Relaxed structures from a DFT study of Ge on S's site in free-standing monolayer 1T-SnS2

They can include metastable forms and reference structures, such as a clean host or a free molecule. Learned potentials proposed many of the starting structures, and made any amorphous part.

A slab (GeS71Sn36, charge +2), relaxed in r2SCAN+rVV10:
108
Lattice="21.931 0 0 -10.9655 18.9928 0 0 0 19" pbc="T T F"
S 2.135 1.193 7.339
S 10.921 16.427 7.345
S -7.202 16.787 7.631
S 5.638 1.088 7.793
S 12.808 13.519 7.818
S -5.435 13.625 7.943
S 9.053 13.573 7.925
S -3.556 16.851 7.929
S 9.231 1.047 8.037
S 7.341 4.236 8.009
S 3.647 4.278 7.953
S 10.944 10.463 8.03
Sn -10.568 18.674 8.019
S 11 4.202 8.135
S 5.453 7.378 8.116
S 9.132 7.357 8.097
S 7.269 10.51 8.12
S 14.634 10.462 8.065
S -1.777 13.678 8.091
S 0.088 16.872 8.138
S 12.894 1.039 8.243
S 12.804 7.336 8.155
S 1.776 7.368 8.204
S -3.637 10.488 8.151
S -0.003 10.518 8.192
S 3.647 10.548 8.184
S 1.865 13.722 8.192
S 5.487 13.761 8.212
S 20.438 1.079 8.31
S 14.671 4.183 8.326
S -1.876 7.317 8.331
S 16.459 7.323 8.268
S 3.749 16.925 8.314
S -0.198 4.198 8.376
S 7.38 17.119 8.424
S 16.615 1.053 8.562
S 18.324 4.142 8.63
Sn -9.062 15.711 9.021
Sn -7.214 18.958 9.01
Sn 1.84 3.19 9.308
Sn 9.105 15.627 9.272
Sn -5.433 15.785 9.292
Sn 5.488 3.15 9.369
Sn 10.961 12.592 9.393
Sn 14.641 12.622 9.419
Sn -3.619 18.967 9.387
Sn 9.119 3.144 9.524
Sn 7.294 6.305 9.546
Sn -3.638 12.643 9.529
Sn -1.801 15.805 9.519
Sn 3.643 6.319 9.589
Sn 10.938 6.313 9.601
Sn 5.464 9.456 9.621
Sn 9.117 9.454 9.559
Sn 12.773 9.479 9.557
Sn 16.429 9.51 9.627
Sn 0.009 12.649 9.627
Sn 7.272 12.586 9.595
Sn 0.008 18.976 9.603
Sn 12.741 3.158 9.693
Sn 14.572 6.353 9.725
Sn -1.827 9.498 9.687
Sn 1.826 9.488 9.661
Sn 3.65 12.642 9.668
Sn 1.842 15.81 9.684
Sn 0.012 6.325 9.757
Sn 5.495 15.802 9.782
Sn 3.64 18.99 9.837
Sn 18.21 6.416 9.871
Sn 16.33 3.221 9.985
S -9.369 18.019 10.131
Sn 18.198 0.051 10.258
Ge -0.451 1.369 10.447
Sn 19.844 3.402 10.46
S 3.553 1.943 10.655
S -7.383 14.854 10.71
S 11.007 14.929 10.664
S -5.604 17.923 10.689
S 7.219 2.05 10.89
S 12.767 11.687 10.923
S -3.716 14.799 10.914
S 5.457 5.17 10.962
S 9.087 5.234 11.022
S 7.308 8.403 11.049
S 10.94 8.453 11.039
S 9.184 11.628 10.973
S -5.529 11.682 10.996
S 7.457 14.755 11.034
S -1.9 17.919 10.969
S 10.867 2.085 11.073
S 1.865 5.117 11.053
S 12.715 5.287 11.139
S 3.657 8.391 11.101
S 14.56 8.521 11.104
S -1.851 11.64 11.085
S 1.822 11.598 11.123
S 5.497 11.575 11.107
S -0.035 14.766 11.078
S 0.021 8.457 11.17
S -3.711 8.568 11.202
S 3.657 14.728 11.178
S 1.765 17.905 11.173
S 14.454 2.107 11.296
S 16.337 5.402 11.327
S 9.376 18.556 11.344
S 5.414 17.828 11.413
S -1.86 5.574 11.508
S 17.925 2.202 11.661

A slab (GeS71Sn36), relaxed in r2SCAN+rVV10:
108
Lattice="21.931 0 0 -10.9655 18.9928 0 0 0 19" pbc="T T F"
S 1.846 0.93 7.646
S -0.08 4.523 7.733
S 10.965 16.634 7.719
S 20.053 0.967 7.808
S 3.741 4.276 7.927
S 9.119 13.641 7.948
S 12.817 13.644 7.948
S 7.275 16.842 7.928
S -7.306 16.878 7.933
S 5.486 1.076 7.982
S 9.137 1.052 8
S 12.794 1.055 8.009
S 16.432 1.077 7.998
S 7.321 4.223 8.007
S 10.989 4.217 8.021
S 5.479 7.382 8.032
S 9.156 7.374 8.016
S 7.305 10.521 8.012
S 10.979 10.512 8.003
S 14.64 10.52 8.036
S 3.649 10.553 8.038
S -5.486 13.712 8.01
S -1.839 13.721 8.025
S 1.816 13.714 8.014
S 5.47 13.688 7.992
S -3.658 16.893 7.995
S -0.012 16.884 8.006
S 3.631 16.881 7.981
S 14.673 4.217 8.078
S -1.858 7.431 8.082
S 1.836 7.424 8.083
S 12.824 7.363 8.05
S 16.48 7.353 8.1
S -3.658 10.561 8.058
S -0.008 10.564 8.055
S 18.399 4.16 8.235
Sn 1.65 3.171 8.714
Sn 10.885 18.759 8.913
Sn 12.797 15.778 9.341
Sn 3.649 0.014 9.378
Sn 18.275 -0.001 9.39
Sn 10.966 12.63 9.432
Sn -5.484 15.827 9.445
Sn 5.466 15.813 9.428
Sn 9.089 15.764 9.357
Sn 7.314 0 9.467
Sn 10.972 -0.001 9.471
Sn 5.497 3.182 9.473
Sn 9.156 3.16 9.47
Sn 12.815 3.155 9.494
Sn 7.327 6.335 9.477
Sn 10.985 6.32 9.496
Sn -0.028 6.356 9.513
Sn 3.658 6.352 9.517
Sn -5.474 9.489 9.531
Sn -1.832 9.513 9.544
Sn 1.829 9.52 9.536
Sn 5.482 9.496 9.498
Sn 9.145 9.482 9.48
Sn 12.805 9.475 9.499
Sn 7.299 12.635 9.46
Sn 14.624 12.643 9.473
Sn -3.659 12.667 9.501
Sn -0.005 12.669 9.496
Sn 3.649 12.662 9.481
Sn -1.831 15.83 9.475
Sn 1.824 15.828 9.464
Sn 3.666 18.986 9.463
Sn 16.49 3.146 9.572
Sn -3.629 6.323 9.605
Sn 14.647 6.312 9.553
Sn -1.709 3.109 9.805
S 9.242 17.945 10.722
S -9.309 18.092 10.664
S 10.964 14.8 10.828
S 7.322 2.106 10.927
S 10.962 2.099 10.944
S 5.493 5.271 10.941
S 9.14 5.266 10.945
S 9.148 11.61 10.924
S 12.781 11.618 10.934
S -7.361 14.82 10.894
S -3.678 14.795 10.941
S -0.004 14.787 10.946
S 3.66 14.773 10.927
S 7.329 14.767 10.894
S -5.538 17.94 10.891
S -1.84 17.94 10.938
S 1.831 17.93 10.932
S 5.509 17.895 10.886
S 18.166 1.944 11.038
S 3.812 2.035 11.029
S 14.6 2.079 10.965
S 12.787 5.26 10.98
S 16.448 5.265 11.05
S 7.325 8.436 10.952
S 10.965 8.437 10.957
S 14.612 8.448 10.994
S -3.677 8.491 11.022
S 0.019 8.474 10.995
S 3.689 8.459 10.989
S -5.505 11.644 10.971
S -1.832 11.641 10.983
S 1.836 11.639 10.975
S 5.494 11.615 10.951
S 1.876 5.408 11.107
S -1.789 5.467 11.107
Ge 1.611 3.018 11.354

A slab (GeS71Sn36), relaxed in r2SCAN+rVV10:
108
Lattice="21.931 0 0 -10.9655 18.9928 0 0 0 19" pbc="T T F"
S 10.995 16.741 7.592
S 1.884 1.139 7.71
S 20.043 1.074 7.672
S 12.829 13.552 7.714
S 7.257 16.854 7.701
S 12.773 1.058 7.844
S 16.417 1.081 7.811
S 10.983 10.499 7.843
S 5.453 13.687 7.804
S 9.138 13.665 7.761
S 3.597 16.876 7.795
S 5.482 1.09 7.915
S 9.117 1.053 7.883
S 7.324 4.245 7.904
S 10.993 4.224 7.879
S 14.679 4.222 7.923
S 5.48 7.386 7.933
S 9.158 7.377 7.887
S 12.84 7.361 7.911
S 3.636 10.546 7.905
S 7.312 10.528 7.856
S 14.671 10.498 7.917
S -5.499 13.744 7.935
S -1.866 13.72 7.934
S 1.784 13.704 7.875
S -3.715 16.901 7.929
S -0.056 16.879 7.875
S 3.637 4.241 8.015
S 0.012 4.317 7.995
S 16.518 7.336 8.003
S -1.819 7.385 8.046
S 1.832 7.409 7.999
S -3.654 10.548 7.986
S -0.023 10.549 7.965
S -7.402 16.996 7.964
S 18.422 4.152 8.094
Sn 10.929 18.909 8.767
Sn 12.784 15.61 9.033
Sn 9.073 15.81 9.15
Sn 5.448 15.818 9.219
Sn 7.284 18.986 9.195
Sn 10.95 0.005 9.329
Sn 9.172 3.168 9.347
Sn 12.822 3.152 9.34
Sn 9.148 9.486 9.332
Sn 10.946 12.611 9.251
Sn 3.637 12.664 9.325
Sn 7.291 12.655 9.27
Sn 1.8 15.827 9.308
Sn 3.644 18.983 9.277
Sn 7.279 0.032 9.385
Sn 3.592 0.198 9.399
Sn 16.494 3.135 9.406
Sn 5.539 3.219 9.41
Sn 10.994 6.323 9.359
Sn 14.663 6.302 9.419
Sn 7.335 6.354 9.38
Sn -5.451 9.454 9.442
Sn 1.827 9.508 9.428
Sn 5.486 9.512 9.362
Sn 12.814 9.465 9.355
Sn 14.651 12.606 9.35
Sn -3.664 12.671 9.422
Sn -0.016 12.667 9.393
Sn -1.86 15.84 9.38
Sn -5.519 15.868 9.416
Sn 1.819 3.238 9.476
Sn -3.593 6.272 9.527
Sn 0.023 6.331 9.513
Sn 3.668 6.374 9.466
Sn -1.822 9.494 9.475
Sn -1.668 3.041 9.616
S 9.172 17.938 10.514
S 10.991 14.856 10.612
S 3.663 14.785 10.749
S 7.326 14.785 10.685
S 5.485 17.889 10.687
S 18.188 1.938 10.848
S 7.393 2.136 10.839
S 10.995 2.103 10.802
S 14.61 2.063 10.795
S 9.176 5.284 10.822
S 12.803 5.255 10.835
S 7.348 8.485 10.826
S 10.977 8.453 10.814
S 1.841 11.648 10.849
S 5.507 11.649 10.788
S 9.151 11.648 10.756
S 12.766 11.631 10.77
S -7.438 14.802 10.752
S -0.008 14.796 10.824
S 1.824 17.93 10.767
S -5.589 17.971 10.843
S -1.853 17.95 10.826
S -9.588 18.75 10.826
S 3.893 2.159 10.935
S 16.449 5.23 10.92
S 5.555 5.331 10.881
S -3.657 8.445 10.949
S 14.611 8.438 10.872
S 0.018 8.489 10.937
S 3.709 8.515 10.887
S -5.508 11.622 10.878
S -1.837 11.644 10.896
S -3.696 14.797 10.868
S -1.776 5.291 11.03
S 1.895 5.41 10.987
Ge 0.411 1.974 11.408

A slab (GeS71Sn36, net moment 2 μB), relaxed in r2SCAN+rVV10:
108
Lattice="21.931 0 0 -10.9655 18.9928 0 0 0 19" pbc="T T F"
S 3.695 4.239 7.935
S -0.012 4.279 7.897
S -1.845 7.411 7.939
S 1.84 7.41 7.94
S 0.001 10.569 7.947
S 1.833 1.011 8.019
S 5.481 1.05 8.006
S 9.139 1.057 7.994
S 12.798 1.056 8.003
S 16.459 1.05 8.04
S 7.313 4.216 7.988
S 10.966 4.218 7.994
S 14.623 4.214 8.003
S 18.255 4.226 7.988
S 5.494 7.393 7.965
S 9.139 7.384 7.984
S 12.789 7.382 7.985
S 16.434 7.389 7.967
S -3.662 10.564 7.952
S 3.663 10.565 7.962
S 7.316 10.555 7.98
S 10.963 10.554 7.992
S 14.611 10.552 7.971
S -5.485 13.722 7.973
S -1.827 13.728 7.964
S 1.833 13.729 7.971
S 5.487 13.726 7.992
S 9.143 13.728 8.022
S 12.783 13.722 8.009
S -7.318 16.872 8.015
S -3.656 16.886 7.983
S 0.004 16.891 7.982
S 3.663 16.888 8.003
S 7.32 16.884 8.05
S 20.101 1.027 8.081
S 10.964 16.913 8.118
Sn 1.872 3.213 9.302
Sn 20.062 3.228 9.411
Sn 7.312 6.331 9.446
Sn -3.667 6.368 9.433
Sn -0.004 6.358 9.389
Sn 3.66 6.36 9.419
Sn -5.485 9.507 9.427
Sn -1.829 9.514 9.409
Sn 1.827 9.513 9.414
Sn 5.482 9.503 9.436
Sn 12.791 9.493 9.45
Sn -7.302 12.652 9.445
Sn -3.654 12.667 9.426
Sn 0.001 12.671 9.424
Sn 3.655 12.668 9.439
Sn -1.825 15.831 9.44
Sn 1.828 15.831 9.45
Sn 10.967 0 9.458
Sn 14.62 -0.001 9.481
Sn 5.497 3.157 9.459
Sn 9.14 3.164 9.461
Sn 12.788 3.165 9.467
Sn 16.431 3.16 9.492
Sn 10.964 6.33 9.456
Sn 14.616 6.332 9.453
Sn 9.137 9.492 9.453
Sn 7.302 12.652 9.46
Sn 10.964 12.652 9.479
Sn -9.113 15.794 9.519
Sn -5.478 15.824 9.455
Sn 5.481 15.827 9.48
Sn 9.115 15.799 9.539
Sn -7.312 18.983 9.491
Sn -3.651 18.989 9.459
Sn 7.316 18.99 9.543
Sn 10.979 18.904 9.664
S 3.645 2.131 10.914
S 7.315 2.113 10.931
S 10.959 2.111 10.93
S 14.598 2.116 10.95
S 1.826 5.302 10.856
S 5.467 5.282 10.898
S 9.133 5.278 10.92
S 12.789 5.28 10.924
S 16.452 5.295 10.916
S -1.839 5.362 10.889
S 7.302 8.438 10.909
S 10.964 8.437 10.919
S 14.625 8.445 10.907
S -3.659 8.471 10.89
S 0.001 8.456 10.869
S 3.65 8.451 10.892
S -5.472 11.599 10.9
S -1.825 11.611 10.887
S 1.823 11.609 10.893
S 5.469 11.592 10.912
S 9.13 11.588 10.928
S 12.803 11.591 10.921
S -7.272 14.72 10.937
S -3.645 14.767 10.907
S -0.002 14.77 10.905
S 3.643 14.764 10.922
S -5.459 17.933 10.931
S -1.823 17.934 10.919
S 1.817 17.934 10.929
S 18.246 2.13 10.974
S 7.277 14.718 10.959
S 10.971 14.735 10.971
S -9.018 17.824 11.026
S 5.455 17.929 10.963
Ge -0.011 2.132 11.103
S 9.041 17.83 11.054

A slab (GeS71Sn36), relaxed in r2SCAN+rVV10:
108
Lattice="21.931 0 0 -10.9655 18.9928 0 0 0 19" pbc="T T F"
S 5.483 1.059 8.032
S 9.138 1.054 7.968
S 12.794 1.054 7.972
S 16.445 1.059 8.04
S 7.314 4.224 7.992
S 10.968 4.225 7.966
S 14.62 4.223 7.999
S -1.828 7.38 8.04
S 1.827 7.381 8.037
S 5.486 7.389 7.995
S 9.138 7.388 7.971
S 12.796 7.387 7.974
S 16.448 7.386 8
S -3.652 10.55 7.973
S 0 10.546 7.979
S 3.652 10.551 7.972
S 7.313 10.553 7.967
S 10.966 10.556 7.973
S 14.619 10.552 7.968
S -5.481 13.719 7.97
S -1.827 13.716 7.958
S 1.827 13.716 7.959
S 5.48 13.719 7.973
S 9.139 13.72 7.998
S 12.792 13.719 7.997
S -7.313 16.883 8.032
S -3.657 16.884 7.975
S 0 16.882 7.958
S 3.657 16.884 7.98
S 7.31 16.881 8.038
S 20.072 1.046 8.148
S 3.682 4.237 8.067
S 18.252 4.234 8.075
S 10.964 16.865 8.072
S 1.85 1.054 8.15
S 0.003 4.228 8.165
Sn 9.157 3.164 9.438
Sn 12.775 3.163 9.442
Sn 10.966 6.336 9.438
Sn -5.489 9.513 9.443
Sn 5.49 9.514 9.441
Sn 9.141 9.498 9.438
Sn 12.791 9.497 9.44
Sn -7.3 12.651 9.441
Sn -3.652 12.663 9.428
Sn 0 12.665 9.426
Sn 3.652 12.663 9.429
Sn 7.3 12.651 9.442
Sn -1.824 15.825 9.424
Sn 1.823 15.825 9.426
Sn -0.001 18.99 9.427
Sn 5.55 3.161 9.508
Sn 16.382 3.159 9.518
Sn 0 6.343 9.546
Sn 7.325 6.34 9.457
Sn 14.608 6.339 9.462
Sn -3.681 6.388 9.518
Sn 3.684 6.39 9.511
Sn -1.829 9.508 9.458
Sn 1.829 9.508 9.457
Sn 10.966 12.651 9.46
Sn -9.102 15.782 9.513
Sn -5.472 15.82 9.453
Sn 5.47 15.819 9.458
Sn 9.101 15.78 9.516
Sn -7.296 18.985 9.537
Sn -3.642 18.988 9.452
Sn 3.64 18.987 9.459
Sn 7.293 18.983 9.543
Sn 2.003 3.259 9.616
Sn 19.932 3.251 9.62
Sn 10.961 18.816 9.614
Ge 0.004 2.118 10.838
S 7.381 2.107 10.936
S 10.964 2.106 10.904
S 14.549 2.107 10.943
S 5.522 5.297 10.948
S 9.154 5.279 10.907
S 12.777 5.279 10.911
S 10.965 8.443 10.903
S -3.686 8.503 10.942
S 0.001 8.486 10.949
S 3.687 8.503 10.939
S 7.321 8.454 10.909
S 14.611 8.455 10.911
S -5.478 11.611 10.905
S -1.827 11.624 10.904
S 1.826 11.623 10.904
S 5.478 11.61 10.906
S 9.133 11.595 10.91
S 12.799 11.595 10.91
S -7.272 14.718 10.937
S 7.272 14.716 10.942
S -3.64 14.765 10.901
S -0.001 14.772 10.892
S 3.638 14.763 10.905
S -5.441 17.916 10.943
S -1.813 17.929 10.901
S 1.81 17.928 10.904
S 3.816 2.1 11.034
S 18.116 2.097 11.042
S 16.41 5.297 10.955
S -1.895 5.411 11.039
S 1.9 5.413 11.036
S 10.966 14.734 10.951
S -9.05 17.816 11.033
S 9.049 17.813 11.039
S 5.439 17.914 10.95

A slab (GeS71Sn36), relaxed in HSE06:
108
Lattice="21.9573 0 0 -10.9787 19.0156 0 0 0 19" pbc="T T F"
S 11.003 16.747 7.594
S 1.904 1.126 7.678
S 20.077 1.077 7.725
S 12.84 13.544 7.698
S 7.261 16.88 7.732
S 10.993 10.501 7.845
S 5.461 13.713 7.812
S 9.147 13.684 7.773
S 3.604 16.906 7.821
S 5.498 1.096 7.922
S 9.132 1.056 7.903
S 12.799 1.06 7.879
S 16.451 1.082 7.869
S 7.331 4.244 7.924
S 11.01 4.222 7.906
S 5.488 7.396 7.93
S 9.169 7.378 7.897
S 12.857 7.357 7.929
S 7.322 10.543 7.857
S 14.687 10.5 7.917
S 3.644 10.57 7.894
S -1.872 13.747 7.928
S 1.787 13.733 7.873
S -5.51 13.761 7.929
S -3.725 16.925 7.936
S -0.055 16.909 7.886
S 3.656 4.25 8.002
S 14.707 4.215 7.968
S -0.016 4.349 7.98
S 16.536 7.333 8.024
S -1.836 7.402 8.046
S 1.834 7.433 7.979
S -3.664 10.563 7.98
S -0.027 10.574 7.95
S -7.428 17.016 7.982
S 18.45 4.147 8.155
Sn 10.962 18.918 8.729
Sn 12.801 15.595 9.002
Sn 10.955 12.615 9.238
Sn 5.452 15.837 9.227
Sn 9.074 15.825 9.158
Sn 7.299 19.001 9.241
Sn 10.965 0.006 9.335
Sn 5.489 9.525 9.341
Sn 9.155 9.491 9.321
Sn 12.829 9.467 9.346
Sn 14.674 12.609 9.333
Sn 3.64 12.682 9.307
Sn 7.295 12.666 9.263
Sn 1.801 15.849 9.305
Sn 3.652 19.005 9.305
Sn 7.287 0.033 9.384
Sn 3.601 0.219 9.382
Sn 5.541 3.223 9.418
Sn 9.182 3.17 9.354
Sn 12.839 3.154 9.36
Sn 1.8 3.263 9.38
Sn 11.005 6.325 9.362
Sn 14.681 6.305 9.433
Sn 3.666 6.393 9.441
Sn 7.34 6.359 9.372
Sn -5.456 9.463 9.43
Sn 1.829 9.529 9.395
Sn -3.668 12.687 9.398
Sn -0.017 12.687 9.367
Sn -5.528 15.883 9.404
Sn -1.864 15.861 9.366
Sn 16.518 3.134 9.456
Sn -3.595 6.291 9.543
Sn 0.023 6.359 9.484
Sn -1.825 9.514 9.451
Sn -1.672 3.069 9.67
S 9.187 17.934 10.511
S 11.017 14.864 10.581
S 12.783 11.639 10.737
S 9.161 11.653 10.73
S -7.445 14.8 10.714
S 3.661 14.795 10.73
S 7.332 14.786 10.674
S 5.485 17.897 10.7
S 7.399 2.135 10.829
S 11.002 2.103 10.799
S 14.621 2.062 10.814
S 9.181 5.292 10.809
S 12.815 5.263 10.833
S 3.709 8.534 10.846
S 7.351 8.495 10.797
S 10.988 8.462 10.793
S -5.51 11.634 10.845
S 1.84 11.663 10.808
S 5.507 11.658 10.757
S -3.703 14.812 10.836
S -0.014 14.81 10.794
S 1.818 17.945 10.763
S -5.608 17.99 10.812
S -1.862 17.967 10.807
S -9.628 18.837 10.79
S 18.209 1.931 10.882
S 3.897 2.153 10.917
S 16.472 5.248 10.93
S 5.549 5.346 10.855
S 1.893 5.434 10.934
S -3.66 8.476 10.927
S 0.021 8.518 10.893
S 14.63 8.453 10.854
S -1.839 11.664 10.856
S -1.766 5.349 11.026
Ge 0.488 2.051 11.406

A slab (GeS71Sn36), relaxed in HSE06:
108
Lattice="21.9573 0 0 -10.9787 19.0156 0 0 0 19" pbc="T T F"
S 3.828 4.309 7.521
S 19.992 1.028 7.569
S 1.894 1.07 7.602
S 18.229 4.416 7.566
S 5.495 1.051 7.724
S 0.009 4.103 7.674
S 7.375 4.23 7.727
S -1.835 7.413 7.7
S 1.827 7.375 7.686
S 5.525 7.422 7.705
S -3.671 10.577 7.707
S 0.01 10.567 7.718
S 3.66 10.557 7.742
S 7.329 10.574 7.748
S 10.983 10.57 7.749
S 14.624 10.593 7.731
S -5.485 13.74 7.714
S -1.821 13.736 7.724
S -7.306 16.891 7.715
S -3.65 16.902 7.729
S 9.159 1.059 7.774
S 11.013 4.224 7.841
S 9.177 7.397 7.765
S 12.817 7.378 7.816
S 16.408 7.435 7.756
S 1.832 13.727 7.765
S 5.476 13.733 7.789
S 9.159 13.732 7.763
S 12.794 13.783 7.753
S 7.316 16.831 7.822
S -0.001 16.909 7.77
S 3.643 16.891 7.835
S 10.94 16.959 7.814
S 16.442 0.945 7.879
S 12.801 1.072 7.854
S 14.662 4.196 7.999
Sn 19.888 3.24 8.801
Sn 2.07 3.268 8.814
Sn 0.024 0.135 8.977
Sn 5.561 3.165 9.134
Sn -0.029 6.353 9.133
Sn 3.69 6.387 9.114
Sn -1.832 9.519 9.149
Sn 9.167 3.171 9.238
Sn 7.345 6.351 9.183
Sn 18.243 6.373 9.176
Sn -5.498 9.524 9.185
Sn 1.821 9.508 9.171
Sn 5.497 9.518 9.188
Sn 9.157 9.513 9.207
Sn 12.808 9.524 9.208
Sn -7.312 12.684 9.174
Sn -3.653 12.674 9.159
Sn -0.001 12.676 9.187
Sn 3.649 12.669 9.221
Sn 7.306 12.667 9.217
Sn 10.988 12.676 9.203
Sn -5.469 15.834 9.172
Sn -1.819 15.841 9.188
Sn 1.819 15.838 9.24
Sn -9.116 15.861 9.24
Sn 7.268 18.949 9.214
Sn -7.279 18.964 9.185
Sn -3.629 19.002 9.191
Sn 14.612 0.003 9.332
Sn 10.993 6.344 9.273
Sn 14.636 6.36 9.325
Sn 5.452 15.836 9.288
Sn 9.146 15.787 9.251
Sn 0.007 19.011 9.254
Sn 12.8 3.167 9.369
Sn 16.425 3.172 9.636
S 3.559 2.16 10.506
S -1.796 5.186 10.498
S 1.831 5.174 10.47
S 7.273 2.114 10.649
S 5.456 5.267 10.573
S 0.02 8.419 10.61
S 3.647 8.419 10.615
S 7.302 8.447 10.642
S -3.615 8.487 10.613
S -5.474 11.632 10.624
S -1.821 11.617 10.618
S 1.819 11.589 10.647
S 12.808 11.655 10.645
S -7.28 14.77 10.64
S -3.652 14.781 10.625
S -9.018 17.922 10.646
S -5.452 17.965 10.633
S 10.893 2.104 10.734
S 9.108 5.297 10.681
S 10.959 8.484 10.678
S 14.613 8.545 10.679
S 5.477 11.588 10.663
S 9.148 11.621 10.654
S 3.64 14.742 10.71
S 7.305 14.732 10.699
S -0.018 14.762 10.658
S 10.993 14.789 10.671
S -1.843 17.943 10.665
S 1.778 17.908 10.722
S 19.114 1.902 10.783
S 12.768 5.326 10.781
S 16.489 5.628 10.836
S 5.444 17.933 10.757
S 14.393 1.995 10.912
S 8.838 17.772 10.891
Ge 21.086 0.665 11.479

A slab (GeS71Sn36, net moment 2 μB), relaxed in HSE06:
108
Lattice="21.9573 0 0 -10.9787 19.0156 0 0 0 19" pbc="T T F"
S 3.702 4.24 7.931
S -0.007 4.272 7.894
S -1.844 7.415 7.921
S 1.843 7.413 7.925
S 5.499 7.4 7.945
S 16.456 7.4 7.94
S -3.665 10.578 7.933
S 0.001 10.58 7.928
S 3.666 10.576 7.94
S 14.63 10.572 7.95
S -1.83 13.745 7.949
S 1.837 1.011 8.044
S 5.486 1.048 8.01
S 16.48 1.048 8.023
S 9.147 1.055 7.979
S 12.812 1.054 7.98
S 7.319 4.218 7.973
S 10.977 4.221 7.967
S 14.64 4.217 7.975
S 18.27 4.232 7.96
S 9.149 7.394 7.956
S 12.804 7.394 7.954
S 7.325 10.572 7.958
S 10.976 10.575 7.97
S -5.492 13.742 7.966
S 1.834 13.744 7.952
S 5.494 13.744 7.974
S 9.157 13.755 8.017
S 12.799 13.751 8.009
S -7.328 16.896 8.029
S -3.663 16.905 7.979
S 0.002 16.908 7.966
S 3.668 16.906 7.985
S 7.334 16.905 8.046
S 20.129 1.024 8.086
S 10.98 16.951 8.146
Sn 1.885 3.214 9.292
Sn 10.98 -0.001 9.424
Sn 14.635 -0.002 9.445
Sn 5.51 3.16 9.443
Sn 9.153 3.168 9.426
Sn 12.802 3.168 9.424
Sn 20.073 3.229 9.364
Sn 7.322 6.339 9.409
Sn 10.977 6.338 9.409
Sn 14.632 6.34 9.407
Sn -3.672 6.375 9.394
Sn -0.003 6.36 9.359
Sn 3.667 6.368 9.392
Sn -5.492 9.518 9.388
Sn -1.831 9.522 9.374
Sn 1.83 9.522 9.378
Sn 5.489 9.514 9.397
Sn 9.149 9.505 9.411
Sn 12.806 9.506 9.407
Sn -7.31 12.667 9.42
Sn -3.658 12.681 9.397
Sn 0.001 12.685 9.39
Sn 3.659 12.682 9.403
Sn 7.311 12.668 9.428
Sn -5.483 15.843 9.441
Sn -1.827 15.848 9.413
Sn 1.83 15.849 9.415
Sn -3.653 19.011 9.439
Sn 16.445 3.162 9.455
Sn 10.978 12.669 9.454
Sn -9.12 15.814 9.52
Sn 5.486 15.846 9.45
Sn 9.124 15.819 9.531
Sn -7.317 19.007 9.494
Sn 7.322 19.013 9.524
Sn 10.993 18.922 9.701
S 1.83 5.311 10.817
S -1.844 5.358 10.835
S -3.664 8.477 10.837
S 0.001 8.463 10.82
S 3.656 8.464 10.843
S 14.642 8.454 10.847
S -1.826 11.621 10.838
S 1.826 11.621 10.841
S 3.663 2.139 10.893
S 7.335 2.118 10.892
S 10.976 2.115 10.877
S 14.611 2.12 10.896
S 18.261 2.139 10.927
S 5.48 5.294 10.854
S 9.148 5.288 10.864
S 12.805 5.289 10.863
S 16.468 5.303 10.858
S 7.313 8.449 10.853
S 10.978 8.446 10.858
S -5.476 11.607 10.853
S 5.475 11.604 10.861
S 9.139 11.598 10.879
S 12.819 11.599 10.874
S -7.274 14.729 10.91
S 7.277 14.731 10.919
S 10.982 14.747 10.945
S -3.645 14.779 10.868
S 0.001 14.785 10.857
S 3.645 14.78 10.873
S -5.456 17.953 10.905
S -1.819 17.955 10.877
S 1.819 17.955 10.878
S 5.454 17.951 10.919
S -9.014 17.839 11.025
S 9.032 17.844 11.039
Ge -0.023 2.15 11.106
